Relaxed crystal structures

BiTiSbO6 (P312), relaxed in r2SCAN+rVV10:
{"group": "P312", "cell": {"a": 5.224, "c": 4.926}, "sites": [["Bi", "1a", 0, 0, 0], ["Ti", "1d", "1/3", "2/3", 0.5], ["Sb", "1f", "2/3", "1/3", 0.5], ["O", "6l", 0.0023, 0.3719, 0.2809]]}

MgTiSb2O6 (R3), relaxed in r2SCAN+rVV10:
{"group": "R3", "cell": {"a": 5.073, "c": 20.129}, "sites": [["Sb", "3a", 0, 0, 0.388], ["Sb", "3a", 0, 0, 0.5916], ["Ti", "3a", 0, 0, 0.1565], ["Mg", "3a", 0, 0, 0.823], ["O", "9b", 0.3193, -0.0016, 0.2109], ["O", "9b", 0.3184, 0.3206, 0.1022]]}

Ba2TiPoO6 (R3), relaxed in r2SCAN+rVV10:
{"group": "R3", "cell": {"a": 5.92, "c": 14.516}, "sites": [["Ba", "3a", 0, 0, 0.255], ["Ba", "3a", 0, 0, 0.7548], ["Ti", "3a", 0, 0, 0.0063], ["Po", "3a", 0, 0, 0.5057], ["O", "9b", 0.1723, 0.3115, 0.0784], ["O", "9b", 0.8265, 0.6841, 0.9217]]}

Ra2TiPoO6 (R3m), relaxed in r2SCAN+rVV10:
{"group": "R3m", "cell": {"a": 5.995, "c": 14.789}, "sites": [["Ra", "3a", 0, 0, 0.255], ["Ra", "3a", 0, 0, 0.7542], ["Ti", "3a", 0, 0, 0.0088], ["Po", "3a", 0, 0, 0.5076], ["O", "9b", 0.1537, 0.3074, 0.0746], ["O", "9b", 0.8391, 0.6782, 0.9185]]}

Ra2TiO3(TeO3) (R3m), relaxed in r2SCAN:
{"group": "R3m", "cell": {"a": 6.021, "c": 15.255}, "sites": [["Ra", "3a", 0, 0, 0.26], ["Ra", "3a", 0, 0, 0.7539], ["Ti", "3a", 0, 0, 0.0115], ["Te", "3a", 0, 0, 0.5137], ["O", "9b", 0.1526, 0.3052, 0.0663], ["O", "9b", 0.8273, 0.6546, 0.9123]]}

KAcTi2O6 (R3m), relaxed in r2SCAN+rVV10:
{"group": "R3m", "cell": {"a": 5.552, "c": 13.616}, "sites": [["K", "3a", 0, 0, 0], ["Ac", "3a", 0, 0, 0.5019], ["Ti", "3a", 0, 0, 0.2534], ["Ti", "3a", 0, 0, 0.7535], ["O", "9b", 0.4998, -0.0004, 0.9961], ["O", "9b", 0.4995, -0.001, 0.4965]]}
